Relaxed structures: P-3m1 SnSe2(0001) on P-3m1 Pd3P2S8(0001)

3 cells of SnSe2(0001) on 1 of Pd3P2S8(0001), with [01-10] along [11-20]; the film is strained by +3.3% and +3.3% in the plane and −3.2% along its normal. The learned potential PET-MAD placed the film on the substrate, for up to three pairs of terminations. DFT then relaxed up to 6 Å on each side of the interface, with the rest of the substrate held and the rest of the film rigid, and the same atoms of each slab alone.

The interface (6 P, 9 Pd, 24 S, 24 Se and 12 Sn atoms), relaxed in r2SCAN+rVV10:
75
Lattice="6.8632 0 0 -3.4316 5.9437 0 0 0 60.48" pbc="T T F"
S 3.428 1.979 6.696
P 3.432 1.985 8.594
S 1.843 1.07 9.662
S 5.018 1.069 9.664
S 3.434 3.817 9.662
Pd 3.429 0 11.017
Pd -1.714 2.975 11.02
Pd 1.711 2.977 11.015
S 0.001 2.13 12.369
S -1.588 4.881 12.373
S 1.585 4.881 12.368
P 0 3.963 13.431
S 3.432 1.981 13.955
S 0 3.963 15.337
P 3.432 1.981 15.861
S 1.845 1.066 16.915
S 5.018 1.066 16.915
S 3.432 3.813 16.915
Pd 3.432 0 18.277
Pd -1.716 2.972 18.277
Pd 1.716 2.972 18.277
S 0 2.131 19.638
S -1.586 4.878 19.638
S 1.586 4.878 19.638
P 0 3.963 20.692
S 3.432 1.981 21.216
S 0 3.963 22.598
P 3.432 1.981 23.122
S 1.843 1.062 24.177
S 5.019 1.061 24.178
S 3.432 3.816 24.178
Pd -1.712 2.972 25.535
Pd 1.713 2.972 25.535
Pd 0 5.937 25.536
S 0.001 2.129 26.896
S -1.585 4.874 26.898
S 1.585 4.875 26.898
P 0 3.958 27.971
S 0.001 3.956 29.865
Se 1.171 1.961 32.757
Se -2.274 3.949 32.757
Se 1.172 5.939 32.757
Sn -1.122 1.967 34.286
Sn 2.314 3.95 34.286
Sn -1.122 5.933 34.285
Se 3.454 1.968 35.821
Se 0.024 3.95 35.812
Se -3.409 5.932 35.82
Se 1.166 1.97 38.733
Se -2.266 3.951 38.733
Se 1.166 5.933 38.733
Sn -1.125 1.971 40.266
Sn 2.307 3.953 40.266
Sn -1.125 5.934 40.266
Se 3.448 1.968 41.799
Se 0.016 3.949 41.799
Se -3.415 5.93 41.799
Se 1.166 1.97 44.755
Se -2.266 3.951 44.755
Se 1.166 5.933 44.755
Sn -1.125 1.971 46.288
Sn 2.307 3.953 46.288
Sn -1.125 5.934 46.288
Se 3.448 1.968 47.821
Se 0.016 3.949 47.821
Se -3.415 5.93 47.821
Se 1.152 1.966 50.726
Se -2.279 3.947 50.726
Se 1.152 5.928 50.726
Sn -1.13 1.972 52.258
Sn 2.301 3.953 52.258
Sn -1.13 5.934 52.258
Se 3.444 1.974 53.785
Se 0.012 3.956 53.785
Se -3.419 5.937 53.785

The strained slab of P-3m1 SnSe2(0001) alone (24 Se and 12 Sn atoms), relaxed in r2SCAN+rVV10:
36
Lattice="6.8632 0 0 -3.4316 5.9437 0 0 0 34.56" pbc="T T F"
Se 1.17 1.974 6.765
Se -2.262 3.955 6.766
Se 1.17 5.937 6.764
Sn -1.118 1.973 8.285
Sn 2.314 3.952 8.287
Sn -1.117 5.936 8.286
Se 3.458 1.974 9.82
Se 0.025 3.954 9.818
Se -3.406 5.937 9.817
Se 1.167 1.971 12.744
Se -2.264 3.952 12.744
Se 1.167 5.933 12.744
Sn -1.124 1.972 14.277
Sn 2.308 3.953 14.277
Sn -1.124 5.935 14.277
Se 3.449 1.969 15.809
Se 0.018 3.95 15.809
Se -3.414 5.931 15.809
Se 1.167 1.971 18.766
Se -2.264 3.952 18.766
Se 1.167 5.933 18.766
Sn -1.124 1.972 20.299
Sn 2.308 3.953 20.299
Sn -1.124 5.935 20.299
Se 3.449 1.969 21.832
Se 0.018 3.95 21.832
Se -3.414 5.931 21.832
Se 1.154 1.966 24.736
Se -2.278 3.947 24.736
Se 1.154 5.929 24.736
Sn -1.129 1.973 26.269
Sn 2.302 3.954 26.269
Sn -1.129 5.935 26.269
Se 3.445 1.975 27.796
Se 0.013 3.956 27.796
Se -3.418 5.938 27.796
